Relaxed structures: I-42d CuGaS2(110) on P-4m2 HgCdTe2(112) [zincblende (110)]

3 cells of CuGaS2(110) on 2 of HgCdTe2(112), with [1-11] along [1-10]; the film is strained by +1.8% and +0.5% in the plane and −1.0% along its normal. The learned potential PET-MAD placed the film on the substrate, for up to three pairs of terminations. DFT then relaxed up to 6 Å on each side of the interface, with the rest of the substrate held and the rest of the film rigid, and the same atoms of each slab alone.

The interface (20 Cd, 36 Cu, 36 Ga, 20 Hg, 72 S and 40 Te atoms), relaxed in r2SCAN+rVV10:
224
Lattice="6.518 0 0 0 18.4883 0 0 0 57.6" pbc="T T F"
Te 4.772 6.883 6.835
Te 4.772 16.128 6.835
Te 4.724 2.278 6.88
Te 4.724 11.522 6.88
Cd 6.079 4.57 7.681
Hg 6.069 9.223 7.654
Cd 6.079 13.814 7.681
Hg 6.069 18.468 7.654
Cd 3.315 2.249 9.32
Hg 3.407 6.884 9.276
Cd 3.315 11.493 9.32
Hg 3.407 16.128 9.276
Te 1.703 4.575 9.433
Te 1.679 9.176 9.431
Te 1.703 13.819 9.433
Te 1.679 18.42 9.431
Te 4.888 2.227 11.697
Hg 0 4.543 11.702
Te 4.888 6.859 11.707
Cd 0 9.165 11.702
Te 4.888 11.471 11.697
Hg 0 13.787 11.702
Te 4.888 16.103 11.707
Cd 0 18.409 11.702
Hg 3.259 2.245 14.013
Te 1.629 4.561 14.018
Cd 3.259 6.867 14.013
Te 1.629 9.173 14.008
Hg 3.259 11.489 14.013
Te 1.629 13.805 14.018
Cd 3.259 16.111 14.013
Te 1.629 18.418 14.008
Te 4.888 2.263 16.329
Cd 0 4.569 16.324
Te 4.888 6.876 16.319
Hg 0 9.192 16.324
Te 4.888 11.508 16.329
Cd 0 13.814 16.324
Te 4.888 16.12 16.319
Hg 0 18.436 16.324
Cd 3.259 2.272 18.635
Te 1.629 4.578 18.63
Hg 3.259 6.894 18.635
Te 1.629 9.21 18.64
Cd 3.259 11.516 18.635
Te 1.629 13.822 18.63
Hg 3.259 16.138 18.635
Te 1.629 18.454 18.64
Te 4.888 2.28 20.941
Hg 0 4.596 20.946
Cd 0 9.218 20.946
Te 4.888 11.524 20.941
Hg 0 13.84 20.946
Cd 0 18.462 20.946
Te 4.888 6.912 20.951
Te 4.888 16.156 20.951
Hg 3.259 2.298 23.257
Te 1.629 4.614 23.262
Cd 3.259 6.92 23.257
Te 1.629 9.226 23.252
Hg 3.259 11.542 23.257
Te 1.629 13.858 23.262
Cd 3.259 16.164 23.257
Te 1.629 18.47 23.252
Te 5.226 6.753 25.247
Hg 6.173 18.434 25.204
Hg 0.094 9.215 25.543
Te 4.828 2.344 25.58
Te 4.863 11.44 25.579
Cd 0.262 4.395 25.747
Cd 0.038 13.725 25.737
Te 4.764 16.117 25.732
Te 2.236 13.644 27.548
Te 2.234 4.808 27.655
Hg 2.715 16.679 27.667
Te 0.98 0.504 27.802
Cd 3.184 10.919 27.809
Cd 3.193 2.235 27.904
Hg 4.512 7.013 27.872
Te 0.804 9.534 28.18
S 5.928 3.792 29.794
S 4.043 0.796 30.013
Ga 6.262 1.581 29.991
S 5.921 13.132 29.975
Ga 1.514 13.98 30.042
Cu 1.383 4.78 30.107
Ga 3.881 7.831 30.116
S 3.969 10.11 30.129
Cu 6.114 10.837 30.053
S 1.586 16.224 30.09
S 1.689 7.041 30.194
Cu 3.559 17.115 30.455
Cu 5.058 4.61 31.71
S 2.811 3.934 31.805
S 2.725 13.133 31.846
Ga 4.899 13.87 31.844
S 0.724 0.846 31.926
Ga 2.884 1.627 31.868
S 4.979 6.934 31.941
Cu 2.803 10.839 31.909
S 5.02 16.211 31.909
Ga 0.593 7.776 31.999
S 0.65 10.08 31.953
Cu 0.658 17.059 31.959
Cu 6.084 1.628 33.743
S 6.069 3.919 33.721
Ga 1.732 4.676 33.731
S 6.022 13.163 33.743
Cu 1.686 13.902 33.733
S 3.927 0.833 33.753
S 1.735 6.971 33.819
Cu 3.884 7.758 33.762
S 3.895 10.053 33.766
Ga 6.047 10.874 33.774
S 1.743 16.209 33.783
Ga 3.901 17.007 33.755
S 0.637 0.823 35.61
Cu 2.798 1.601 35.618
S 2.812 3.901 35.615
Ga 4.976 4.681 35.613
S 4.982 6.986 35.61
Cu 0.625 7.764 35.618
S 0.639 10.064 35.615
Ga 2.803 10.844 35.613
S 2.809 13.148 35.61
Cu 4.97 13.927 35.618
S 4.985 16.227 35.615
Ga 0.631 17.007 35.613
S 3.898 0.819 37.468
Ga 6.062 1.599 37.471
S 6.068 3.904 37.476
Cu 1.71 4.68 37.467
S 1.725 6.982 37.468
Ga 3.89 7.762 37.471
S 3.895 10.066 37.476
Cu 6.055 10.843 37.467
S 6.07 13.144 37.468
Ga 1.717 13.925 37.471
S 1.723 16.229 37.476
Cu 3.883 17.006 37.467
S 0.639 0.82 39.33
Ga 2.803 1.6 39.328
S 2.809 3.904 39.324
Cu 4.97 4.682 39.333
S 4.985 6.983 39.33
Ga 0.631 7.762 39.328
S 0.637 10.067 39.324
Cu 2.798 10.845 39.333
S 2.812 13.145 39.33
Ga 4.976 13.925 39.328
S 4.982 16.23 39.324
Cu 0.625 17.008 39.333
S 3.895 0.822 41.19
Cu 6.055 1.599 41.181
S 6.07 3.9 41.183
Ga 1.717 4.681 41.186
S 1.723 6.985 41.19
Cu 3.883 7.762 41.181
S 3.898 10.063 41.183
Ga 6.062 10.843 41.186
S 6.068 13.148 41.19
Cu 1.71 13.924 41.181
S 1.725 16.226 41.183
Ga 3.89 17.006 41.186
S 0.637 0.823 43.038
Cu 2.798 1.601 43.047
S 2.812 3.901 43.044
Ga 4.976 4.681 43.042
S 4.982 6.986 43.038
Cu 0.625 7.764 43.047
S 0.639 10.064 43.044
Ga 2.803 10.844 43.042
S 2.809 13.148 43.038
Cu 4.97 13.927 43.047
S 4.985 16.227 43.044
Ga 0.631 17.007 43.042
S 3.898 0.819 44.897
Ga 6.062 1.599 44.9
S 6.068 3.904 44.904
Cu 1.71 4.68 44.896
S 1.725 6.982 44.897
Ga 3.89 7.762 44.9
S 3.895 10.066 44.904
Cu 6.055 10.843 44.896
S 6.07 13.144 44.897
Ga 1.717 13.925 44.9
S 1.723 16.229 44.904
Cu 3.883 17.006 44.896
S 2.793 3.907 46.745
S 0.62 10.07 46.745
S 4.966 16.233 46.745
S 0.656 0.819 46.762
Ga 2.822 1.609 46.758
Cu 4.955 4.679 46.786
S 5.001 6.982 46.762
Ga 0.65 7.772 46.758
Cu 2.782 10.842 46.786
S 2.829 13.145 46.762
Ga 4.995 13.935 46.758
Cu 0.609 17.005 46.786
S 3.95 0.81 48.589
S 6.051 3.812 48.618
Ga 1.652 4.671 48.611
S 1.778 6.973 48.589
S 3.878 9.974 48.618
Ga 5.997 10.834 48.611
S 6.123 13.136 48.589
S 1.706 16.137 48.618
Ga 3.825 16.996 48.611
Cu 6.216 1.422 48.777
Cu 4.043 7.585 48.777
Cu 1.871 13.748 48.777
Cu 2.46 1.778 49.941
Ga 4.688 5.034 49.939
Cu 0.287 7.941 49.941
Ga 2.515 11.196 49.939
Cu 4.633 14.103 49.941
Ga 0.343 17.359 49.939
S 2.775 3.958 50.449
S 0.602 10.12 50.449
S 4.948 16.283 50.449
S 0.634 0.848 50.767
S 4.979 7.011 50.767
S 2.807 13.174 50.767

The strained slab of I-42d CuGaS2(110) alone (36 Cu, 36 Ga and 72 S atoms), relaxed in r2SCAN+rVV10:
144
Lattice="6.518 0 0 0 18.4883 0 0 0 34.56" pbc="T T F"
S 6.064 3.927 6.768
S 3.891 10.089 6.768
S 1.718 16.252 6.768
S 3.863 0.856 7.074
S 1.691 7.019 7.074
S 6.036 13.182 7.074
Ga 5.776 1.94 7.593
Cu 1.381 4.834 7.573
Ga 3.604 8.102 7.593
Cu 5.726 10.996 7.573
Ga 1.432 14.265 7.593
Cu 3.553 17.159 7.573
Cu 5.108 4.502 8.75
Cu 2.936 10.665 8.75
Cu 0.763 16.828 8.75
S 0.627 0.718 8.918
Ga 2.75 1.577 8.919
S 2.857 3.879 8.949
S 4.973 6.881 8.918
Ga 0.578 7.74 8.919
S 0.685 10.041 8.949
S 2.8 13.043 8.918
Ga 4.923 13.903 8.919
S 5.03 16.204 8.949
S 3.875 0.815 10.793
Cu 6.045 1.574 10.754
S 6.082 3.888 10.772
Ga 1.729 4.679 10.783
S 1.702 6.978 10.793
Cu 3.873 7.737 10.754
S 3.909 10.05 10.772
Ga 6.074 10.842 10.783
S 6.047 13.14 10.793
Cu 1.7 13.9 10.754
S 1.736 16.213 10.771
Ga 3.901 17.005 10.783
S 0.63 0.807 12.634
Cu 2.792 1.585 12.643
S 2.806 3.886 12.64
Ga 4.97 4.665 12.638
S 4.976 6.97 12.634
Cu 0.619 7.748 12.643
S 0.633 10.048 12.64
Ga 2.797 10.828 12.638
S 2.803 13.133 12.634
Cu 4.964 13.911 12.643
S 4.978 16.211 12.64
Ga 0.625 16.991 12.638
S 3.891 0.803 14.493
Ga 6.056 1.584 14.496
S 6.062 3.888 14.5
Cu 1.704 4.665 14.491
S 1.719 6.966 14.493
Ga 3.883 7.746 14.496
S 3.889 10.051 14.5
Cu 6.049 10.828 14.491
S 6.064 13.129 14.493
Ga 1.711 13.909 14.496
S 1.717 16.213 14.5
Cu 3.877 16.99 14.491
S 2.803 3.889 16.348
S 0.63 10.051 16.348
S 4.976 16.214 16.348
S 0.633 0.804 16.354
Ga 2.797 1.584 16.352
Cu 4.964 4.667 16.357
S 4.978 6.967 16.354
Ga 0.625 7.747 16.352
Cu 2.792 10.83 16.357
S 2.806 13.13 16.354
Ga 4.97 13.91 16.352
Cu 0.619 16.992 16.357
S 3.889 0.807 18.215
Cu 6.049 1.583 18.206
S 6.064 3.885 18.207
Ga 1.711 4.665 18.21
S 1.717 6.969 18.215
Cu 3.877 7.746 18.206
S 3.891 10.047 18.207
Ga 6.056 10.828 18.21
S 6.062 13.132 18.215
Cu 1.704 13.909 18.206
S 1.719 16.21 18.207
Ga 3.883 16.991 18.21
S 0.63 0.807 20.063
Cu 2.792 1.585 20.072
S 2.806 3.886 20.069
Ga 4.97 4.665 20.066
S 4.976 6.97 20.063
Cu 0.619 7.748 20.072
S 0.633 10.048 20.069
Ga 2.797 10.828 20.066
S 2.803 13.133 20.063
Cu 4.964 13.911 20.072
S 4.978 16.211 20.069
Ga 0.625 16.991 20.066
S 3.891 0.803 21.922
Ga 6.056 1.584 21.924
S 6.062 3.888 21.929
Cu 1.704 4.665 21.92
S 1.719 6.966 21.922
Ga 3.883 7.746 21.924
S 3.889 10.051 21.929
Cu 6.049 10.828 21.92
S 6.064 13.129 21.922
Ga 1.711 13.909 21.924
S 1.717 16.213 21.929
Cu 3.877 16.99 21.92
S 0.65 0.803 23.787
Ga 2.816 1.594 23.782
S 2.787 3.892 23.77
Cu 4.949 4.664 23.81
S 4.995 6.966 23.787
Ga 0.644 7.756 23.782
S 0.614 10.054 23.77
Cu 2.776 10.827 23.81
S 2.823 13.129 23.787
Ga 4.989 13.919 23.782
S 4.96 16.217 23.77
Cu 0.603 16.989 23.81
S 3.944 0.795 25.613
S 6.045 3.796 25.643
Ga 1.646 4.655 25.635
S 1.772 6.957 25.613
S 3.872 9.959 25.643
Ga 5.991 10.818 25.635
S 6.117 13.12 25.613
S 1.7 16.122 25.643
Ga 3.818 16.981 25.635
Cu 6.21 1.407 25.801
Cu 4.037 7.57 25.801
Cu 1.865 13.732 25.801
Cu 2.454 1.762 26.966
Ga 4.682 5.018 26.963
Cu 0.281 7.925 26.966
Ga 2.509 11.181 26.963
Cu 4.627 14.088 26.966
Ga 0.337 17.343 26.963
S 2.769 3.942 27.473
S 0.596 10.105 27.473
S 4.942 16.268 27.473
S 0.628 0.833 27.792
S 4.973 6.995 27.792
S 2.801 13.158 27.792
